Relaxed structures: Fm-3m KBr(100) on P4/nmm PrOI(001)

4 cells of KBr(100) on 5 of PrOI(001), with [01-1] along [120]; the film is strained by −0.8% and −0.8% in the plane and +0.4% along its normal. The learned potential PET-MAD placed the film on the substrate, for up to three pairs of terminations. DFT then relaxed up to 6 Å on each side of the interface, with the rest of the substrate held and the rest of the film rigid, and the same atoms of each slab alone.

The interface (24 Br, 20 I, 24 K, 20 O and 20 Pr atoms), relaxed in r2SCAN+rVV10:
108
Lattice="4.1046 8.2093 0 -8.2093 4.1046 0 0 0 50.4" pbc="T T F"
I -6.155 4.103 7.39
I -2.05 4.103 7.39
I -6.155 8.208 7.39
I -2.05 8.208 7.39
I 2.054 8.208 7.39
Pr 0.004 2.047 9.327
Pr -4.101 6.152 9.327
Pr 0.004 6.152 9.327
Pr -4.101 10.256 9.327
Pr 0.004 10.256 9.327
O -2.05 2.049 10.534
O -8.205 4.103 10.535
O -4.1 4.103 10.535
O 0.004 4.103 10.535
O -6.154 6.154 10.534
O -2.05 6.154 10.534
O 2.055 6.154 10.534
O -4.1 8.208 10.535
O 0.004 8.208 10.535
O -2.05 10.258 10.534
Pr -6.157 4.105 11.752
Pr -2.052 4.105 11.752
Pr 2.052 4.105 11.752
Pr -2.052 8.209 11.752
Pr 2.052 8.209 11.752
I -4.105 2.052 13.631
I 0 2.052 13.631
I -4.105 6.157 13.631
I 0 6.157 13.631
I -4.105 10.262 13.631
I -6.157 4.105 16.752
I -2.052 4.105 16.752
I 2.052 4.105 16.752
I -2.052 8.209 16.752
I 2.052 8.209 16.752
Pr -4.105 2.052 18.631
Pr 0 2.052 18.631
Pr -4.105 6.157 18.631
Pr 0 6.157 18.631
Pr -4.105 10.262 18.631
O 0.001 0.001 19.818
O -2.052 2.052 19.818
O -4.105 4.103 19.818
O 0.001 4.103 19.809
O -6.156 6.156 19.817
O -2.055 6.157 19.808
O 2.055 6.157 19.809
O -4.104 8.21 19.818
O 0 8.212 19.809
O -2.053 10.262 19.819
Pr -6.157 4.105 21.002
Pr -2.051 4.107 20.992
Pr 2.051 4.105 20.992
Pr -2.05 8.207 20.993
Pr 2.051 8.208 20.993
I 0.014 2.065 22.899
I -4.093 6.147 22.9
I -0.004 6.158 22.851
I -0.004 10.249 22.902
I -4.117 10.269 22.902
Br -6.029 4.05 26.435
Br -1.927 1.997 26.549
Br -3.97 8.156 26.547
K 1.155 3.019 26.565
K -2.95 5.079 26.567
K 3.211 7.127 26.575
K -0.892 9.18 26.57
Br 0.136 6.097 26.673
K -1.916 1.997 29.826
Br 1.166 3.015 29.833
K -6.02 4.048 29.791
Br -2.949 5.073 29.834
Br 3.223 7.13 29.838
K -3.968 8.153 29.825
Br -0.892 9.186 29.835
K 0.137 6.1 29.873
Br -1.913 1.994 33.109
K 1.166 3.021 33.109
Br -6.017 4.047 33.109
K -2.939 5.073 33.109
Br 0.14 6.099 33.109
K 3.218 7.125 33.109
Br -3.965 8.151 33.109
K -0.886 9.177 33.109
K -1.913 1.994 36.395
Br 1.166 3.021 36.395
K -6.017 4.047 36.395
Br -2.939 5.073 36.395
K 0.14 6.099 36.395
Br 3.218 7.125 36.395
K -3.965 8.151 36.395
Br -0.886 9.177 36.395
Br -1.907 2.001 39.669
K 1.174 3.026 39.681
Br -6.012 4.054 39.669
K -2.931 5.079 39.681
Br 0.145 6.106 39.669
K 3.226 7.131 39.681
Br -3.96 8.158 39.669
K -0.879 9.183 39.681
K -1.913 1.998 42.936
K -6.018 4.05 42.936
K 0.139 6.102 42.936
K -3.965 8.155 42.936
Br 1.165 3.027 42.965
Br -2.94 5.079 42.965
Br 3.217 7.131 42.965
Br -0.888 9.184 42.965

The strained slab of Fm-3m KBr(100) alone (24 Br and 24 K atoms), relaxed in r2SCAN+rVV10:
48
Lattice="4.1046 8.2093 0 -8.2093 4.1046 0 0 0 30.24" pbc="T T F"
Br -1.885 2.004 6.915
K 1.196 3.024 6.931
Br -5.987 4.057 6.914
K -2.904 5.079 6.944
Br 0.159 6.11 6.907
K 3.238 7.127 6.931
Br -3.938 8.162 6.912
K -0.861 9.189 6.941
K -1.9 1.987 10.198
Br 1.174 3.025 10.202
K -6.001 4.045 10.189
Br -2.928 5.071 10.209
K 0.151 6.101 10.188
Br 3.231 7.124 10.204
K -3.955 8.149 10.189
Br -0.883 9.178 10.207
Br -1.906 1.99 13.478
K 1.173 3.016 13.478
Br -6.01 4.042 13.478
K -2.932 5.068 13.478
Br 0.147 6.094 13.478
K 3.225 7.12 13.478
Br -3.958 8.146 13.478
K -0.879 9.173 13.478
K -1.906 1.99 16.764
Br 1.173 3.016 16.764
K -6.01 4.042 16.764
Br -2.932 5.068 16.764
K 0.147 6.094 16.764
Br 3.225 7.12 16.764
K -3.958 8.146 16.764
Br -0.879 9.173 16.764
Br -1.9 1.996 20.038
K 1.181 3.021 20.05
Br -6.005 4.049 20.038
K -2.924 5.074 20.05
Br 0.152 6.101 20.038
K 3.233 7.126 20.05
Br -3.953 8.153 20.038
K -0.871 9.178 20.05
K -1.906 1.993 23.305
Br 1.172 3.022 23.333
K -6.011 4.045 23.305
Br -2.933 5.074 23.333
K 0.146 6.098 23.305
Br 3.224 7.127 23.333
K -3.958 8.15 23.305
Br -0.881 9.179 23.333
